Relaxed structures: P63mc AlN(11-20) on P-3m1 SrMg2N2(10-11)

3 cells of AlN(11-20) on 3 of SrMg2N2(10-11), with [1-10-1] along [2-1-1-3]; the film is strained by −0.4% and −4.4% in the plane and +1.7% along its normal. The learned potential PET-MAD placed the film on the substrate, for up to three pairs of terminations. DFT then relaxed up to 6 Å on each side of the interface, with the rest of the substrate held and the rest of the film rigid, and the same atoms of each slab alone.

The interface (72 Al, 42 Mg, 114 N and 21 Sr atoms), relaxed in r2SCAN+rVV10:
249
Lattice="1.8013 7.0607 0 -10.808 0 0 0 0 50.4" pbc="T T F"
Mg -7.209 2.776 6.562
Mg -3.606 2.776 6.562
Mg -0.004 2.776 6.562
Sr -7.202 5.916 7.024
Sr -3.6 5.916 7.024
Sr 0.003 5.916 7.024
N -9.009 3.717 7.069
N -5.406 3.717 7.069
N -1.804 3.717 7.069
N -7.207 0.815 7.473
N -3.604 0.815 7.473
N -0.002 0.815 7.473
Mg -9.01 1.743 8.153
Mg -5.407 1.743 8.153
Mg -1.805 1.743 8.153
Mg -9.008 4.224 9.149
Mg -5.405 4.224 9.149
Mg -1.802 4.224 9.149
N -7.206 5.171 9.839
N -3.603 5.171 9.839
N -0.001 5.171 9.839
Sr -7.205 0.129 10.029
Sr -3.603 0.129 10.029
Sr 0 0.129 10.029
N -9.007 2.227 10.208
N -5.404 2.227 10.208
N -1.802 2.227 10.208
Mg -7.206 3.183 10.847
Mg -3.604 3.183 10.847
Mg -0.001 3.183 10.847
Mg -7.205 5.588 11.981
Mg -3.603 5.588 11.981
Mg 0 5.588 11.981
N -9.007 6.552 12.665
N -5.404 6.552 12.665
N -1.801 6.552 12.665
Sr -9.007 1.546 12.812
Sr -5.404 1.546 12.812
Sr -1.801 1.546 12.812
N -7.205 3.601 12.96
N -3.603 3.601 12.96
N 0 3.601 12.96
Mg -9.007 4.564 13.644
Mg -5.404 4.564 13.644
Mg -1.801 4.564 13.644
Mg -9.007 6.967 14.779
Mg -5.404 6.967 14.779
Mg -1.801 6.967 14.779
N -9.007 0.87 15.464
N -5.404 0.87 15.464
N -1.801 0.87 15.464
Sr -7.205 2.925 15.611
Sr -3.603 2.925 15.611
Sr 0 2.925 15.611
N -9.007 4.98 15.758
N -5.404 4.98 15.758
N -1.801 4.98 15.758
Mg -7.205 5.943 16.443
Mg -3.603 5.943 16.443
Mg 0 5.943 16.443
Mg -9.007 1.285 17.578
Mg -5.404 1.285 17.578
Mg -1.801 1.285 17.578
N -7.205 2.248 18.263
N -3.603 2.248 18.263
N 0 2.248 18.263
Sr -9.007 4.303 18.41
Sr -5.404 4.303 18.41
Sr -1.801 4.303 18.41
N -7.205 6.359 18.557
N -3.603 6.359 18.557
N 0 6.359 18.557
Mg -7.205 0.261 19.242
Mg -3.603 0.261 19.242
Mg 0 0.261 19.242
Mg -0.044 2.672 20.344
Mg -7.106 2.661 20.408
Mg -3.637 2.671 20.365
N -8.988 3.559 21.038
N -1.838 3.62 20.983
N -5.376 3.627 21.166
Sr -7.134 5.657 21.234
Sr -0.013 5.684 21.158
N -3.63 0.645 21.344
N -0.009 0.674 21.31
N -7.162 0.721 21.405
Sr -3.668 5.682 21.353
Mg -9.013 1.574 21.795
Mg -1.85 1.529 21.959
Mg -5.293 1.697 22.185
Mg -1.571 3.884 23
Mg -8.95 4.08 23.094
N -0.035 4.965 23.648
Mg -5.607 4.065 23.678
N -7.276 5.461 23.669
N -1.615 2.027 23.944
Sr 1.581 6.965 23.988
Sr -7.27 0.258 24.147
Sr -1.912 6.796 24.22
N -3.873 5.093 24.335
N -5.146 1.938 24.391
N -8.684 2.83 24.66
Mg -3.286 2.841 24.739
Mg 0.076 2.901 24.823
Mg -7.746 4.545 25.397
Al -5.73 2.109 26.224
Al -4.248 4.825 26.258
Al -8.588 2.286 26.413
N -5.954 4 26.412
N -7.312 0.99 26.542
N -9.226 5.878 26.53
N -10.307 1.528 26.566
N -2.872 3.57 26.581
N -1.381 6.412 26.591
Al -1.538 0.1 26.809
Al -1.43 4.621 26.753
Al -7.784 6.959 26.876
N -4.733 1.627 27.939
N -8.315 3.433 28.007
N -4.041 5.832 27.97
Al -2.474 6.876 28.028
Al -7.119 0.102 28.122
Al -3.078 2.512 28.059
N -0.381 3.993 28.116
Al -6.656 4.374 28.077
Al -9.518 4.832 28.085
N -1.745 1.221 28.231
Al -0.142 2.15 28.183
N -6.94 6.224 28.275
Al -5.483 2.082 29.629
Al -8.374 2.472 29.648
Al -4.177 4.856 29.611
Al -1.817 0.138 29.739
N -7.087 1.137 29.692
N -10.02 1.579 29.699
N -2.907 3.504 29.671
N -5.809 3.917 29.667
Al -1.303 4.473 29.699
N 1.297 5.866 29.68
N -1.657 6.313 29.669
Al -7.883 6.793 29.758
N -4.628 1.581 31.238
N -8.3 3.499 31.236
Al -6.668 4.43 31.247
N -4.11 5.845 31.235
Al -7.185 0.135 31.264
N -1.703 1.165 31.285
Al -0.082 2.097 31.271
Al -3.001 2.501 31.251
N -0.421 3.939 31.255
Al 1.221 4.839 31.257
N -7.013 6.272 31.295
Al -2.503 6.799 31.259
Al -1.79 0.138 32.836
N -7.108 1.153 32.836
N -10.026 1.575 32.836
Al -5.486 2.086 32.836
Al -8.395 2.492 32.836
N -2.905 3.506 32.836
N -5.823 3.929 32.836
Al -1.283 4.44 32.836
Al -4.192 4.845 32.836
N 1.298 5.86 32.836
N -1.62 6.282 32.836
Al -7.888 6.793 32.836
Al -7.194 0.138 34.414
N -1.704 1.153 34.413
N -4.622 1.575 34.414
Al -0.082 2.086 34.414
Al -2.991 2.492 34.414
N -8.309 3.506 34.413
N -0.419 3.929 34.414
Al -6.687 4.44 34.414
Al 1.212 4.845 34.414
N -4.106 5.86 34.413
N -7.024 6.282 34.414
Al -2.484 6.793 34.414
Al -1.79 0.138 35.991
N -7.108 1.153 35.991
N -10.026 1.575 35.991
Al -5.486 2.086 35.991
Al -8.395 2.492 35.991
N -2.905 3.506 35.991
N -5.823 3.929 35.991
Al -1.283 4.44 35.991
Al -4.192 4.845 35.991
N 1.298 5.86 35.991
N -1.62 6.282 35.991
Al -7.888 6.793 35.991
Al -7.194 0.138 37.569
N -1.704 1.153 37.569
N -4.622 1.575 37.569
Al -0.082 2.086 37.569
Al -2.991 2.492 37.569
N -8.309 3.506 37.569
N -0.419 3.929 37.569
Al -6.687 4.44 37.569
Al 1.212 4.845 37.569
N -4.106 5.86 37.569
N -7.024 6.282 37.569
Al -2.484 6.793 37.569
Al -1.788 0.136 39.141
N -7.106 1.153 39.142
N -10.024 1.575 39.14
Al -5.486 2.087 39.142
Al -8.393 2.49 39.141
N -2.903 3.506 39.142
N -5.82 3.928 39.14
Al -1.283 4.441 39.142
Al -4.19 4.843 39.141
N 1.3 5.86 39.142
N -1.617 6.282 39.14
Al -7.888 6.794 39.142
Al -7.191 0.13 40.702
N -1.698 1.145 40.723
N -4.629 1.58 40.724
Al -0.081 2.092 40.702
Al -2.988 2.483 40.702
N -8.303 3.498 40.723
N -0.426 3.934 40.724
Al -6.686 4.445 40.702
Al 1.215 4.837 40.702
N -4.1 5.852 40.723
N -7.03 6.287 40.724
Al -2.483 6.799 40.702
Al -1.77 0.134 42.332
N -7.1 1.148 42.295
N -10.01 1.581 42.288
Al -5.487 2.097 42.33
Al -8.375 2.488 42.332
N -2.897 3.502 42.295
N -5.806 3.935 42.288
Al -1.284 4.45 42.33
Al -4.171 4.841 42.332
N 1.307 5.855 42.295
N -1.603 6.288 42.288
Al -7.889 6.804 42.33
Al -0.21 2.175 43.7
Al -3.002 2.314 43.702
Al -6.815 4.529 43.7
Al -9.607 4.667 43.702
Al -2.612 6.883 43.7
Al -5.404 7.021 43.702
N -1.656 1.151 43.876
N -4.62 1.595 43.876
N -8.261 3.505 43.876
N -0.417 3.949 43.876
N -4.058 5.859 43.876
N -7.021 6.302 43.876

The strained slab of P63mc AlN(11-20) alone (72 Al and 72 N atoms), relaxed in r2SCAN+rVV10:
144
Lattice="1.8013 7.0607 0 -10.808 0 0 0 0 30.72" pbc="T T F"
N -7.057 1.136 6.671
N -10.023 1.584 6.67
N -2.853 3.49 6.671
N -5.82 3.938 6.67
N 1.35 5.844 6.671
N -1.617 6.291 6.67
Al -5.607 2.16 6.845
Al -8.403 2.305 6.841
Al -1.404 4.514 6.845
Al -4.2 4.659 6.841
Al -8.008 6.868 6.845
Al 0.003 7.013 6.841
Al -7.168 0.12 8.218
Al -0.078 2.086 8.222
Al -2.965 2.473 8.218
Al -6.683 4.439 8.222
Al -9.569 4.827 8.218
Al -2.479 6.793 8.222
N -1.688 1.134 8.261
N -4.601 1.57 8.267
N -8.293 3.487 8.261
N -0.398 3.924 8.267
N -4.09 5.841 8.261
N -7.003 6.277 8.267
Al -1.78 0.116 9.849
N -7.094 1.129 9.832
N -10.027 1.569 9.833
Al -5.478 2.079 9.85
Al -8.385 2.47 9.849
N -2.891 3.483 9.832
N -5.824 3.922 9.833
Al -1.275 4.433 9.85
Al -4.182 4.823 9.849
N 1.312 5.836 9.832
N -1.621 6.276 9.833
Al -7.88 6.787 9.85
Al -7.184 0.123 11.412
N -1.694 1.136 11.418
N -4.614 1.562 11.419
Al -0.074 2.073 11.414
Al -2.981 2.477 11.412
N -8.299 3.49 11.418
N -0.411 3.916 11.419
Al -6.679 4.427 11.414
Al 1.222 4.831 11.412
N -4.096 5.843 11.418
N -7.015 6.269 11.419
Al -2.476 6.78 11.414
Al -1.782 0.123 12.994
N -7.1 1.138 12.993
N -10.018 1.56 12.994
Al -5.478 2.071 12.994
Al -8.387 2.476 12.994
N -2.897 3.491 12.993
N -5.815 3.914 12.994
Al -1.275 4.424 12.994
Al -4.184 4.83 12.994
N 1.306 5.845 12.993
N -1.612 6.267 12.994
Al -7.88 6.778 12.994
Al -7.186 0.123 14.571
N -1.696 1.138 14.571
N -4.614 1.56 14.571
Al -0.074 2.071 14.571
Al -2.983 2.476 14.571
N -8.301 3.491 14.571
N -0.411 3.914 14.571
Al -6.679 4.424 14.571
Al 1.22 4.83 14.571
N -4.098 5.845 14.571
N -7.016 6.267 14.571
Al -2.476 6.778 14.571
Al -1.782 0.123 16.149
N -7.1 1.138 16.149
N -10.018 1.56 16.149
Al -5.478 2.071 16.149
Al -8.387 2.476 16.149
N -2.897 3.491 16.149
N -5.815 3.914 16.149
Al -1.275 4.424 16.149
Al -4.184 4.83 16.149
N 1.306 5.845 16.149
N -1.612 6.267 16.149
Al -7.88 6.778 16.149
Al -7.186 0.123 17.727
N -1.696 1.138 17.726
N -4.614 1.56 17.727
Al -0.074 2.071 17.727
Al -2.983 2.476 17.727
N -8.301 3.491 17.726
N -0.411 3.914 17.727
Al -6.679 4.424 17.727
Al 1.22 4.83 17.727
N -4.098 5.845 17.726
N -7.016 6.267 17.727
Al -2.476 6.778 17.727
Al -1.78 0.121 19.299
N -7.099 1.138 19.3
N -10.016 1.56 19.298
Al -5.479 2.072 19.299
Al -8.385 2.474 19.299
N -2.896 3.491 19.3
N -5.813 3.913 19.298
Al -1.276 4.426 19.299
Al -4.182 4.828 19.299
N 1.307 5.845 19.3
N -1.61 6.267 19.298
Al -7.881 6.779 19.299
Al -7.184 0.115 20.86
N -1.69 1.129 20.881
N -4.621 1.565 20.881
Al -0.073 2.076 20.86
Al -2.981 2.468 20.86
N -8.295 3.483 20.881
N -0.418 3.919 20.881
Al -6.678 4.43 20.86
Al 1.222 4.822 20.86
N -4.092 5.837 20.881
N -7.023 6.272 20.881
Al -2.475 6.784 20.86
N -10.002 1.566 22.446
N -5.799 3.92 22.446
N -1.596 6.273 22.446
Al -1.762 0.119 22.49
N -7.092 1.133 22.453
Al -5.48 2.082 22.488
Al -8.367 2.472 22.49
N -2.889 3.486 22.453
Al -1.277 4.435 22.488
Al -4.164 4.826 22.49
N 1.314 5.84 22.453
Al -7.881 6.789 22.488
Al -0.202 2.16 23.858
Al -2.994 2.299 23.86
Al -6.807 4.514 23.858
Al -9.599 4.652 23.86
Al -2.604 6.867 23.858
Al -5.396 7.006 23.86
N -1.649 1.136 24.034
N -4.612 1.58 24.034
N -8.254 3.49 24.034
N -0.409 3.934 24.034
N -4.051 5.843 24.034
N -7.014 6.287 24.034
